Relaxed structures from a DFT study of N on O's site in amorphous In-Ga oxide (In:Ga = 1:2)

They can include metastable forms and reference structures, such as a clean host or a free molecule. Learned potentials proposed many of the starting structures, and made any amorphous part.

A periodic cell (Ga48In24NO107, charge +1), relaxed in r2SCAN:
180
Lattice="13.0655 0 0 0 13.0655 0 0 0 13.0655" pbc="T T T"
O 4.316 7.686 0.06
O 7.329 8.963 0.22
Ga 1.847 10.047 0.44
O 12.292 8.323 0.515
Ga 7.52 2.239 0.624
O 7.415 4.075 0.576
O 3.808 2.603 0.693
N 11.463 5.362 0.811
O 1.212 0.72 0.904
O 9.28 1.803 1.003
Ga 0.332 5 1.037
O 3.028 5.668 1.053
O 6.646 6.589 1.302
O 11.322 11.178 1.255
In 3.341 0.466 1.375
O 7.877 12.155 1.402
Ga 12.861 12.408 1.403
O 1.908 8.523 1.492
Ga 3.17 3.979 1.728
O 1.335 3.671 1.803
Ga 3.362 7.374 1.76
O 1.31 11.256 1.817
O 11.747 2.476 1.929
Ga 7.241 8.497 2.046
O 5.611 9.475 2.028
Ga 9.53 11.344 2.044
Ga 7.438 5.147 2.078
O 6.562 1.742 2.184
Ga 12.867 8.027 2.26
O 0.451 6.307 2.409
O 8.962 9.659 2.408
O 4.948 12.396 2.356
Ga 10.339 1.498 2.553
Ga 10.834 5.661 2.64
Ga 6.715 12.981 2.651
In 0.593 2.043 2.812
O 9.115 5.151 2.825
O 11.082 7.504 2.9
O 10.078 12.781 3.039
O 12.756 0.096 3.075
Ga 4.814 10.667 3.121
O 4.277 7.034 3.237
O 2.589 1.072 3.254
O 4.084 3.64 3.335
Ga 5.799 2.878 3.479
O 7.902 7.589 3.489
Ga 1.555 10.459 3.459
O 6.771 4.4 3.633
O 0.145 9.252 3.565
Ga 9.61 8.384 3.752
O 11.772 4.738 3.95
O 3.252 10.194 3.982
O 7.591 12.68 4.212
O 10.028 2.083 4.278
In 0.541 5.753 4.447
O 1.607 4.017 4.72
In 8.25 5.647 4.748
O 5.468 1.627 4.816
O 12.726 2.088 4.78
O 5.589 10.915 4.754
Ga 13.022 0.164 4.901
O 10.225 9.745 4.918
In 9.547 0.2 5.034
Ga 3.391 4.054 5.045
Ga 3.95 6.985 4.982
O 0.862 11.4 4.962
In 3.426 0.809 5.108
Ga 11.153 3.395 5.071
In 12.144 10.265 5.086
O 2.098 7.072 5.183
O 9.656 7.116 5.28
Ga 7.143 11.435 5.564
O 9.545 4.283 5.8
O 4.395 5.343 5.864
O 11.595 12.438 5.862
O 1.408 0.614 6.024
O 4.859 8.204 6.01
O 12.616 6.483 6.15
O 7.472 9.583 6.096
In 4.219 10.17 6.135
O 6.95 6.296 6.234
O 3.252 2.631 6.278
O 8.93 11.806 6.344
Ga 6.483 1.576 6.375
O 8.379 1.499 6.539
In 0.962 2.716 6.473
O 3.715 12.328 6.527
Ga 10.805 6.821 6.597
Ga 6.595 8.047 6.609
O 6.799 3.523 6.736
O 12.055 3.575 6.799
O 12.909 9.339 6.765
In 1.388 7.882 6.944
In 9.339 9.796 6.885
O 6.548 12.643 6.898
Ga 8.634 3.321 7.024
In 1.71 11.736 7.021
Ga 5.853 5.073 7.174
O 2.478 9.753 7.289
O 1.453 4.649 7.512
Ga 12.787 5.284 7.733
O 10.405 8.221 7.789
Ga 11.605 12.349 7.798
O 5.389 1.457 7.851
O 10.938 5.642 7.998
Ga 4.992 12.566 8.004
Ga 3.937 2.501 8.068
O 5.034 10.608 8.101
In 8.431 12.978 8.085
O 10.796 10.709 8.217
O 10.517 0.637 8.308
O 3.04 7.228 8.261
Ga 11.927 9.163 8.282
O 6.902 8.165 8.43
O 0.24 12.05 8.371
O 0.356 2.02 8.496
O 4.303 4.292 8.459
Ga 2.751 5.432 8.582
O 0.197 7.045 8.591
O 3.017 1.081 8.729
In 11.464 2.581 8.662
O 9.476 3.258 8.676
O 6.63 5.513 8.856
O 8.192 11.086 8.976
In 3.253 9.078 9.379
In 6.511 9.971 9.525
O 7.692 1.125 9.628
Ga 1.545 1.345 9.678
Ga 7.638 6.976 9.682
O 12.276 4.372 9.769
Ga 10.941 5.797 9.808
O 12.757 9.342 9.884
O 5.302 12.663 9.863
O 2.494 10.961 9.983
Ga 8.795 2.457 10.196
O 2.102 5.157 10.259
O 9.207 6.02 10.251
Ga 0.377 7.657 10.334
In 9.729 10.586 10.285
In 5.835 4.431 10.398
In 0.448 11.277 10.404
O 8.233 8.795 10.497
Ga 6.149 1.037 10.629
O 11.433 11.81 10.599
O 5.022 2.502 10.716
O 4.872 9.41 10.695
O 0.858 0.211 10.919
Ga 0.689 4.164 11.044
O 11.87 6.881 11.036
O 2.034 8 11.006
O 10.307 1.811 11.087
O 2.017 2.554 11.146
O 7.746 3.604 11.105
In 4.011 11.702 11.236
O 6.92 6.444 11.437
Ga 10.664 0.015 11.629
O 9.089 12.122 11.782
O 4.62 5.183 11.91
Ga 3.667 2.223 11.954
In 2.78 6.268 11.992
O 10.314 9.501 12
O 6.134 11.313 12.023
O 12.848 2.941 12.174
In 8.579 5.244 12.175
Ga 8.718 8.52 12.247
O 3.732 0.404 12.351
O 6.916 1.02 12.393
Ga 0.575 1.296 12.359
O 0.855 5.467 12.421
O 0.386 10.593 12.462
Ga 7.498 12.299 12.668
Ga 5.673 6.423 12.828
Ga 11.309 6.962 12.81
In 5.322 9.581 12.919
O 11.901 0.437 12.973
In 11.004 2.567 13.038
O 10.56 4.591 12.966
O 9.467 7.021 12.958
Ga 11.763 10.005 12.973
O 3.479 10.669 13.031

A periodic cell (Ga48In24NO107, charge +1), relaxed in HSE06:
180
Lattice="13.0655 0 0 0 13.0655 0 0 0 13.0655" pbc="T T T"
O 4.327 7.698 0.065
O 7.322 8.938 0.212
Ga 1.835 10.041 0.425
O 12.272 8.321 0.517
Ga 7.538 2.232 0.64
O 7.46 4.066 0.572
O 3.786 2.605 0.692
N 11.451 5.353 0.808
O 1.215 0.717 0.902
O 9.292 1.8 1.024
O 3.043 5.664 1.046
Ga 0.318 4.993 1.054
O 11.312 11.181 1.242
O 6.642 6.575 1.305
In 3.347 0.485 1.385
O 7.879 12.166 1.41
Ga 12.853 12.405 1.4
O 1.895 8.514 1.472
Ga 3.163 3.98 1.733
Ga 3.356 7.375 1.746
O 1.331 3.679 1.83
O 1.287 11.242 1.8
O 11.756 2.453 1.925
Ga 7.244 8.506 2.046
O 5.633 9.504 2.032
Ga 9.528 11.347 2.042
Ga 7.451 5.142 2.068
O 6.563 1.744 2.189
Ga 12.878 8.03 2.25
O 0.448 6.308 2.416
O 8.964 9.663 2.402
O 4.947 12.404 2.371
Ga 10.353 1.485 2.563
Ga 10.838 5.671 2.639
Ga 6.715 12.982 2.656
In 0.597 2.025 2.796
O 9.117 5.181 2.831
O 11.089 7.508 2.895
O 10.075 12.774 3.05
O 12.761 0.09 3.072
Ga 4.82 10.674 3.136
O 4.238 7.066 3.244
O 2.596 1.071 3.259
O 4.087 3.65 3.336
Ga 1.557 10.47 3.446
Ga 5.8 2.883 3.482
O 7.907 7.604 3.488
O 6.79 4.392 3.62
O 0.158 9.254 3.554
Ga 9.617 8.384 3.736
O 11.775 4.744 3.945
O 3.249 10.22 3.977
O 7.584 12.673 4.218
O 10.055 2.064 4.289
In 0.544 5.764 4.448
O 1.613 4.051 4.747
In 8.256 5.656 4.745
O 5.465 1.641 4.822
O 12.75 2.093 4.763
O 5.586 10.903 4.775
Ga 13.015 0.17 4.899
O 10.253 9.745 4.896
In 9.534 0.194 5.034
Ga 3.395 4.063 5.046
Ga 3.945 6.996 4.991
O 0.857 11.4 4.955
In 3.422 0.814 5.114
Ga 11.157 3.401 5.059
In 12.167 10.25 5.077
O 2.097 7.073 5.218
O 9.662 7.118 5.275
Ga 7.134 11.44 5.58
O 9.536 4.274 5.787
O 4.404 5.349 5.856
O 11.596 12.439 5.86
O 1.404 0.612 6.017
O 4.864 8.213 6.012
O 12.616 6.478 6.139
O 7.483 9.588 6.119
O 6.954 6.296 6.229
In 4.223 10.176 6.158
O 3.244 2.633 6.264
O 8.927 11.809 6.349
Ga 6.48 1.581 6.38
O 8.375 1.498 6.537
In 0.962 2.718 6.46
O 3.707 12.34 6.532
Ga 10.816 6.825 6.588
Ga 6.6 8.046 6.604
O 6.802 3.523 6.753
O 12.057 3.574 6.78
O 12.915 9.33 6.757
In 9.368 9.797 6.835
O 6.555 12.661 6.903
Ga 8.636 3.316 7.017
In 1.408 7.9 6.965
In 1.705 11.737 7
Ga 5.857 5.076 7.175
O 2.486 9.769 7.302
O 1.45 4.63 7.534
Ga 12.798 5.295 7.71
O 5.371 1.462 7.839
O 10.423 8.237 7.756
Ga 11.602 12.349 7.79
O 10.959 5.651 7.994
Ga 4.998 12.579 8.008
Ga 3.926 2.513 8.053
O 5.062 10.637 8.087
In 8.434 12.982 8.088
O 10.777 10.714 8.209
O 10.521 0.638 8.306
O 3.033 7.234 8.296
Ga 11.924 9.194 8.269
O 6.901 8.148 8.425
O 0.235 12.015 8.353
O 0.341 2.006 8.474
O 4.289 4.296 8.452
In 11.466 2.59 8.625
Ga 2.737 5.432 8.6
O 0.226 7.025 8.582
O 3.004 1.117 8.736
O 9.483 3.241 8.667
O 6.608 5.516 8.866
O 8.17 11.127 9.025
In 3.236 9.059 9.438
In 6.514 9.95 9.486
O 7.685 1.135 9.62
Ga 1.527 1.356 9.672
Ga 7.637 6.966 9.682
O 12.257 4.35 9.782
Ga 10.948 5.784 9.801
O 12.776 9.333 9.856
O 5.274 12.692 9.875
O 2.491 10.934 10.031
Ga 8.799 2.454 10.193
O 9.213 6.012 10.236
O 2.093 5.133 10.274
Ga 0.373 7.647 10.318
In 9.707 10.598 10.296
In 5.837 4.429 10.405
In 0.442 11.274 10.4
O 8.231 8.794 10.485
Ga 6.152 1.046 10.635
O 11.42 11.8 10.598
O 5.028 2.511 10.748
O 4.891 9.426 10.681
O 0.841 0.21 10.901
O 11.88 6.866 11.031
O 2.025 7.962 11.013
O 10.275 1.796 11.124
O 7.751 3.62 11.079
Ga 0.669 4.154 11.055
O 2.003 2.534 11.159
In 4.017 11.702 11.249
O 6.942 6.447 11.443
Ga 10.661 0.005 11.637
O 9.09 12.113 11.808
O 4.633 5.222 11.889
Ga 3.656 2.205 11.955
In 2.772 6.239 11.996
O 10.302 9.5 11.991
O 6.107 11.336 12.071
O 12.837 2.918 12.173
In 8.59 5.237 12.158
Ga 8.71 8.507 12.231
O 3.724 0.396 12.373
O 6.935 1.029 12.393
Ga 0.576 1.28 12.354
O 0.857 5.439 12.439
O 0.371 10.567 12.444
Ga 7.495 12.306 12.678
Ga 5.684 6.447 12.822
Ga 11.313 6.954 12.805
O 9.475 7.008 12.923
In 5.323 9.591 12.93
O 11.907 0.421 12.971
In 11.005 2.556 13.045
O 10.562 4.578 13.004
Ga 11.749 10 12.969
O 3.47 10.643 13.016

A periodic cell (Ga48In24NO107, net moment 1 μB), relaxed in r2SCAN:
180
Lattice="13.0655 0 0 0 13.0655 0 0 0 13.0655" pbc="T T T"
O 4.287 7.654 0.089
O 7.348 8.935 0.236
Ga 1.844 10.042 0.427
O 7.447 4.107 0.512
O 12.225 8.154 0.53
Ga 7.523 2.267 0.579
O 3.842 2.594 0.686
O 1.205 0.729 0.933
O 9.32 1.96 0.896
N 11.769 5.378 1.062
O 2.887 5.65 1.097
Ga 0.636 5.149 1.155
O 6.618 6.578 1.331
O 11.311 11.034 1.312
In 3.32 0.448 1.371
O 7.866 12.146 1.383
Ga 12.801 12.32 1.423
O 1.9 8.536 1.486
O 11.749 2.519 1.784
Ga 3.226 3.947 1.754
Ga 3.31 7.365 1.787
O 1.316 11.263 1.807
O 1.406 3.654 1.872
Ga 7.515 5.161 2.032
O 5.619 9.458 2.043
Ga 9.518 11.313 2.029
Ga 7.262 8.492 2.063
O 6.604 1.754 2.164
Ga 12.817 8.02 2.292
O 4.956 12.397 2.338
Ga 10.356 1.532 2.427
O 8.923 9.655 2.477
O 0.612 6.409 2.576
Ga 6.722 12.986 2.626
In 0.561 2.015 2.741
Ga 10.896 5.638 2.733
O 9.173 5.12 2.815
O 10.044 12.824 2.933
O 11.089 7.487 2.995
O 12.709 0.082 3.063
Ga 4.822 10.671 3.118
O 4.224 6.965 3.248
O 2.594 1.055 3.253
O 4.135 3.633 3.356
Ga 5.855 2.88 3.479
O 7.924 7.543 3.493
O 0.119 9.295 3.547
Ga 1.557 10.463 3.453
O 6.826 4.402 3.591
Ga 9.608 8.37 3.822
O 11.817 4.729 4.037
O 3.256 10.182 3.966
O 10.068 2.089 4.19
O 7.601 12.697 4.184
In 0.543 5.769 4.586
O 12.76 2.087 4.733
In 8.267 5.626 4.743
O 5.5 1.655 4.828
O 1.641 4.043 4.765
O 5.577 10.961 4.753
Ga 13.046 0.168 4.887
In 9.569 0.219 4.965
Ga 3.93 7.002 5.001
O 10.238 9.738 4.953
O 0.884 11.408 4.966
In 3.438 0.817 5.098
Ga 11.168 3.359 5.09
Ga 3.42 4.045 5.063
In 12.156 10.269 5.116
O 2.096 7.119 5.25
O 9.655 7.082 5.342
Ga 7.154 11.464 5.543
O 9.556 4.268 5.811
O 11.611 12.446 5.846
O 4.396 5.357 5.883
O 1.418 0.627 6.021
O 4.876 8.235 5.969
O 7.499 9.604 6.012
In 4.22 10.193 6.142
O 6.962 6.319 6.215
O 3.272 2.619 6.291
O 12.584 6.48 6.257
O 8.949 11.837 6.303
Ga 6.5 1.602 6.397
O 8.4 1.528 6.522
In 0.959 2.734 6.469
O 3.731 12.347 6.516
Ga 6.616 8.081 6.556
Ga 10.757 6.751 6.711
O 12.037 3.516 6.804
O 6.821 3.553 6.79
O 12.917 9.37 6.807
In 9.322 9.821 6.915
O 6.566 12.672 6.886
In 1.389 7.921 7.002
Ga 8.664 3.331 7.065
In 1.728 11.78 7.051
Ga 5.856 5.113 7.156
O 2.493 9.789 7.316
O 1.445 4.674 7.515
O 10.379 8.232 7.802
Ga 11.618 12.35 7.793
O 5.405 1.469 7.876
Ga 12.8 5.319 7.904
Ga 5.008 12.585 8.004
Ga 3.909 2.455 8.097
O 10.955 5.618 8.149
O 5.051 10.648 8.091
In 8.47 12.995 8.059
O 10.801 10.72 8.214
O 10.538 0.653 8.273
O 3.079 7.246 8.268
Ga 11.904 9.146 8.303
O 6.925 8.28 8.366
O 0.243 12.049 8.393
O 0.388 1.957 8.475
O 4.26 4.245 8.475
Ga 2.757 5.447 8.568
O 0.24 7.099 8.636
O 3.017 0.992 8.722
In 11.506 2.562 8.669
O 9.51 3.263 8.716
O 6.438 5.651 8.852
O 8.216 11.099 8.939
In 3.216 9.072 9.422
In 6.502 10.041 9.543
O 7.729 1.108 9.623
Ga 7.553 7.07 9.624
Ga 1.556 1.319 9.699
O 12.432 4.334 9.707
O 12.685 9.353 9.93
O 5.334 12.652 9.872
Ga 10.835 5.567 10.02
O 2.461 10.953 10.027
O 9.08 6.167 10.093
Ga 8.799 2.466 10.227
In 5.688 4.439 10.329
O 2.137 5.214 10.253
In 9.72 10.6 10.31
Ga 0.31 7.668 10.396
In 0.398 11.277 10.438
O 8.167 8.876 10.531
Ga 6.166 1.068 10.593
O 11.398 11.873 10.591
O 4.971 2.47 10.682
O 4.86 9.412 10.695
O 0.895 0.195 10.97
O 2.082 2.613 11.031
O 7.576 3.584 10.964
Ga 0.773 4.118 11.035
O 11.847 6.833 11.046
O 1.988 8.034 11.042
O 10.285 1.791 11.133
In 4.007 11.701 11.24
O 6.824 6.534 11.407
Ga 10.627 0.033 11.701
O 10.438 4.609 11.764
O 9.067 12.111 11.809
Ga 3.643 2.207 11.95
O 4.595 5.152 11.966
In 8.454 5.25 11.962
In 2.78 6.296 11.976
O 10.277 9.49 12.013
O 6.114 11.293 12.029
O 12.855 2.859 12.088
Ga 8.726 8.447 12.239
O 3.709 0.392 12.356
O 6.904 1.026 12.378
Ga 0.422 1.191 12.422
O 0.896 5.418 12.422
O 0.339 10.516 12.486
Ga 7.467 12.298 12.657
Ga 5.665 6.409 12.847
Ga 11.277 6.656 12.804
In 10.969 2.968 12.924
In 5.33 9.547 12.924
O 11.893 0.3 13.049
O 9.435 6.912 12.961
Ga 11.742 9.845 13.015
O 3.487 10.651 13.036

A periodic cell (Ga48In24NO107, net moment 1 μB), relaxed in HSE06:
180
Lattice="13.0655 0 0 0 13.0655 0 0 0 13.0655" pbc="T T T"
O 4.297 7.665 0.093
O 7.341 8.924 0.234
Ga 1.831 10.032 0.412
O 7.477 4.101 0.506
O 12.211 8.156 0.536
Ga 7.53 2.265 0.59
O 3.821 2.596 0.686
O 1.212 0.739 0.926
O 9.321 1.958 0.912
N 11.767 5.404 1.071
O 2.914 5.647 1.096
Ga 0.625 5.143 1.178
O 6.619 6.57 1.33
O 11.296 11.039 1.295
In 3.325 0.47 1.382
O 7.867 12.159 1.391
Ga 12.788 12.314 1.415
O 1.888 8.526 1.469
O 11.747 2.51 1.763
Ga 3.223 3.947 1.763
Ga 3.309 7.367 1.778
O 1.292 11.253 1.786
O 1.407 3.664 1.908
Ga 7.523 5.159 2.021
O 5.639 9.487 2.049
Ga 9.514 11.32 2.028
Ga 7.268 8.507 2.066
O 6.6 1.759 2.169
Ga 12.841 8.021 2.285
Ga 10.363 1.53 2.43
O 4.957 12.406 2.354
O 8.926 9.664 2.476
O 0.62 6.41 2.59
Ga 6.72 12.992 2.63
In 0.555 2.002 2.714
Ga 10.898 5.657 2.748
O 9.174 5.152 2.816
O 10.041 12.825 2.939
O 11.104 7.5 2.994
O 12.714 0.078 3.051
Ga 4.828 10.681 3.132
O 2.601 1.052 3.257
O 4.199 7.009 3.26
O 4.14 3.647 3.362
Ga 1.559 10.48 3.439
Ga 5.857 2.888 3.485
O 7.933 7.562 3.494
O 0.133 9.302 3.537
O 6.845 4.397 3.58
Ga 9.62 8.373 3.81
O 11.82 4.739 4.038
O 3.253 10.214 3.958
O 10.088 2.074 4.195
O 7.595 12.692 4.189
In 0.548 5.78 4.595
O 12.782 2.091 4.705
In 8.274 5.639 4.736
O 5.499 1.669 4.835
O 1.647 4.074 4.799
O 5.579 10.944 4.773
Ga 13.039 0.176 4.877
O 10.266 9.739 4.936
In 9.556 0.217 4.96
Ga 3.929 7.012 5.012
O 0.878 11.412 4.955
In 3.431 0.824 5.103
Ga 11.168 3.364 5.076
Ga 3.424 4.053 5.07
In 12.181 10.256 5.108
O 2.101 7.115 5.289
O 9.674 7.076 5.332
Ga 7.147 11.471 5.558
O 9.543 4.261 5.796
O 11.615 12.448 5.838
O 4.41 5.361 5.883
O 1.412 0.627 6.012
O 4.88 8.243 5.979
O 7.511 9.612 6.041
O 6.971 6.325 6.208
In 4.226 10.198 6.163
O 3.265 2.62 6.281
O 12.589 6.466 6.261
O 8.949 11.844 6.303
Ga 6.498 1.607 6.402
O 8.396 1.529 6.52
In 0.953 2.737 6.456
O 3.723 12.358 6.519
Ga 6.621 8.084 6.556
Ga 10.772 6.75 6.706
O 12.029 3.493 6.78
O 6.825 3.555 6.804
O 12.926 9.356 6.797
In 9.355 9.826 6.871
O 6.574 12.691 6.889
In 1.412 7.936 7.025
In 1.722 11.78 7.026
Ga 8.665 3.327 7.057
Ga 5.871 5.12 7.152
O 2.501 9.804 7.326
O 1.44 4.654 7.543
O 10.397 8.244 7.771
Ga 11.619 12.35 7.779
O 5.389 1.474 7.866
Ga 12.812 5.331 7.914
Ga 5.014 12.597 8.007
Ga 3.897 2.463 8.082
O 10.969 5.621 8.149
O 5.084 10.676 8.072
In 8.475 12.998 8.06
O 10.791 10.725 8.198
O 10.541 0.647 8.272
O 3.072 7.249 8.309
Ga 11.903 9.172 8.289
O 6.916 8.257 8.368
O 0.242 12.02 8.374
O 0.374 1.948 8.458
O 4.244 4.242 8.486
In 11.505 2.565 8.632
Ga 2.744 5.443 8.591
O 0.269 7.084 8.635
O 3.004 1.021 8.729
O 9.515 3.245 8.707
O 6.423 5.645 8.859
O 8.202 11.131 8.974
In 3.2 9.047 9.485
In 6.506 10.019 9.504
O 7.716 1.114 9.613
Ga 7.552 7.054 9.625
Ga 1.537 1.326 9.691
O 12.424 4.32 9.705
O 12.702 9.343 9.904
O 5.305 12.672 9.883
Ga 10.837 5.55 10.022
O 9.084 6.155 10.078
O 2.456 10.921 10.072
Ga 8.793 2.463 10.22
In 5.677 4.423 10.32
O 2.131 5.188 10.274
In 9.694 10.602 10.322
Ga 0.306 7.66 10.388
In 0.391 11.27 10.431
O 8.167 8.883 10.518
Ga 6.164 1.07 10.598
O 11.384 11.848 10.59
O 4.972 2.47 10.715
O 4.877 9.434 10.682
O 0.875 0.189 10.948
O 7.572 3.595 10.936
Ga 0.755 4.104 11.048
O 11.86 6.811 11.049
O 2.059 2.587 11.054
O 1.98 7.993 11.056
O 10.247 1.765 11.154
In 4.012 11.697 11.252
O 6.859 6.561 11.418
Ga 10.625 0.013 11.701
O 10.428 4.587 11.763
O 9.067 12.095 11.834
O 4.617 5.194 11.937
In 8.458 5.241 11.944
Ga 3.629 2.185 11.953
In 2.776 6.265 11.988
O 10.268 9.476 12.004
O 12.832 2.836 12.079
O 6.087 11.317 12.078
Ga 8.708 8.436 12.224
O 3.698 0.38 12.378
O 6.921 1.033 12.377
Ga 0.428 1.181 12.412
O 0.908 5.38 12.449
O 0.325 10.489 12.467
Ga 7.464 12.304 12.667
Ga 5.679 6.437 12.837
Ga 11.269 6.667 12.8
In 10.952 2.938 12.906
O 9.434 6.906 12.934
In 5.33 9.56 12.939
O 11.905 0.278 13.036
Ga 11.726 9.841 13.009
O 3.475 10.624 13.021

A periodic cell (Ga48In24NO107, charge -1), relaxed in r2SCAN:
180
Lattice="13.0655 0 0 0 13.0655 0 0 0 13.0655" pbc="T T T"
O 11.915 0.177 0.017
O 4.298 7.706 0.089
O 7.385 8.965 0.249
Ga 1.866 10.015 0.435
O 7.442 4.119 0.496
O 12.266 8.122 0.526
Ga 7.558 2.284 0.604
O 3.804 2.575 0.694
O 1.219 0.708 0.944
O 9.361 2.035 0.912
N 11.575 5.154 0.906
O 3.116 5.642 1.086
Ga 0.397 5.038 1.178
O 6.618 6.595 1.314
In 3.322 0.423 1.372
O 11.331 10.964 1.363
O 7.878 12.153 1.413
Ga 12.817 12.265 1.45
O 1.911 8.499 1.488
O 11.833 2.384 1.774
Ga 3.197 3.947 1.756
Ga 3.352 7.353 1.799
O 1.347 11.228 1.826
O 1.381 3.668 1.905
Ga 7.506 5.174 2.018
Ga 9.536 11.298 2.037
Ga 7.287 8.503 2.066
O 5.658 9.488 2.058
O 6.618 1.769 2.181
Ga 12.885 7.975 2.287
Ga 10.39 1.506 2.411
O 4.971 12.405 2.366
O 0.644 6.345 2.545
O 8.941 9.645 2.484
Ga 10.895 5.588 2.625
Ga 6.737 13.001 2.646
In 0.6 1.962 2.755
O 9.155 5.126 2.814
O 11.117 7.444 2.942
O 10.064 12.809 2.939
O 12.761 0.002 3.101
Ga 4.851 10.677 3.147
O 2.615 1.035 3.264
O 4.27 7.057 3.282
O 4.113 3.624 3.372
Ga 5.845 2.898 3.483
O 7.946 7.542 3.486
Ga 1.584 10.442 3.479
O 6.805 4.427 3.585
O 0.163 9.246 3.566
Ga 9.655 8.342 3.795
O 11.815 4.704 3.977
O 3.287 10.175 3.988
O 10.09 2.079 4.179
O 7.614 12.715 4.206
In 0.533 5.754 4.561
O 12.777 2.056 4.744
In 8.287 5.635 4.727
O 5.509 1.681 4.848
O 1.641 4.04 4.796
O 5.597 10.973 4.786
Ga 0.002 0.136 4.913
O 10.274 9.73 4.926
In 9.59 0.222 4.974
Ga 3.934 7.014 5.022
O 0.925 11.368 5.005
In 3.453 0.815 5.11
Ga 11.183 3.356 5.077
Ga 3.419 4.041 5.086
In 12.195 10.241 5.125
O 2.1 7.097 5.265
O 9.686 7.083 5.322
Ga 7.169 11.494 5.577
O 9.567 4.273 5.796
O 4.415 5.356 5.892
O 11.635 12.405 5.857
O 1.435 0.608 6.04
O 4.88 8.238 6.006
O 7.523 9.626 6.022
O 7.001 6.353 6.215
In 4.231 10.202 6.169
O 3.268 2.609 6.31
O 12.591 6.448 6.25
O 8.966 11.859 6.327
Ga 6.513 1.631 6.415
O 8.414 1.552 6.523
In 0.953 2.72 6.479
O 3.753 12.358 6.529
Ga 6.63 8.111 6.564
Ga 10.771 6.743 6.7
O 12.036 3.5 6.808
O 6.844 3.583 6.811
O 12.921 9.339 6.831
In 9.366 9.834 6.884
O 6.588 12.716 6.904
In 1.392 7.9 7.018
Ga 8.696 3.345 7.075
Ga 5.888 5.151 7.132
In 1.762 11.785 7.099
O 2.507 9.779 7.349
O 1.444 4.663 7.532
O 10.381 8.223 7.782
Ga 11.633 12.32 7.803
O 5.41 1.5 7.896
Ga 12.79 5.284 7.916
Ga 5.034 12.615 8.025
Ga 3.878 2.427 8.121
O 10.944 5.607 8.136
O 5.078 10.694 8.091
In 8.498 13.058 8.102
O 10.573 0.647 8.242
O 10.811 10.696 8.228
O 3.06 7.234 8.302
Ga 11.906 9.111 8.33
O 6.891 8.333 8.375
O 0.252 12.017 8.419
O 0.403 1.923 8.473
O 4.198 4.212 8.518
Ga 2.727 5.436 8.61
O 0.212 7.086 8.641
O 3.015 0.937 8.742
In 11.522 2.531 8.717
O 9.542 3.276 8.708
O 6.349 5.708 8.85
O 8.223 11.174 8.976
In 3.185 9.047 9.477
Ga 7.49 7.112 9.616
In 6.509 10.109 9.556
O 7.814 1.207 9.666
Ga 1.551 1.298 9.724
O 12.45 4.31 9.694
O 5.402 12.672 9.891
Ga 10.751 5.519 9.987
O 9.037 6.26 10.046
O 12.672 9.311 9.968
O 2.453 10.947 10.052
Ga 8.905 2.61 10.329
In 5.614 4.398 10.266
O 2.077 5.258 10.289
In 9.713 10.596 10.337
Ga 0.279 7.605 10.418
O 8.165 8.957 10.532
In 0.387 11.26 10.472
Ga 6.242 1.114 10.599
O 11.395 11.85 10.604
O 4.95 2.43 10.693
O 4.853 9.466 10.694
O 7.478 3.615 10.911
O 0.872 0.196 11.001
O 2.097 2.628 10.998
O 10.353 1.736 11.127
Ga 0.764 4.102 11.058
O 11.832 6.712 11.074
O 1.951 8.01 11.082
In 4.033 11.7 11.234
O 10.152 4.289 11.371
O 6.843 6.685 11.434
Ga 10.636 0.026 11.726
O 4.612 5.209 11.892
In 8.384 5.272 11.9
O 9.096 12.071 11.883
Ga 3.623 2.177 11.957
In 2.76 6.28 12.038
O 10.297 9.434 12.018
O 12.834 2.845 12.098
O 6.122 11.313 12.059
Ga 8.71 8.415 12.212
O 3.703 0.37 12.362
O 6.938 1.041 12.406
Ga 0.351 1.168 12.469
O 0.928 5.346 12.51
O 0.348 10.491 12.513
Ga 7.484 12.308 12.684
Ga 5.648 6.439 12.833
Ga 11.295 6.66 12.861
O 9.438 6.863 12.906
In 5.357 9.568 12.944
In 10.995 3.219 13.021
Ga 11.746 9.817 13.029
O 3.498 10.655 13.046
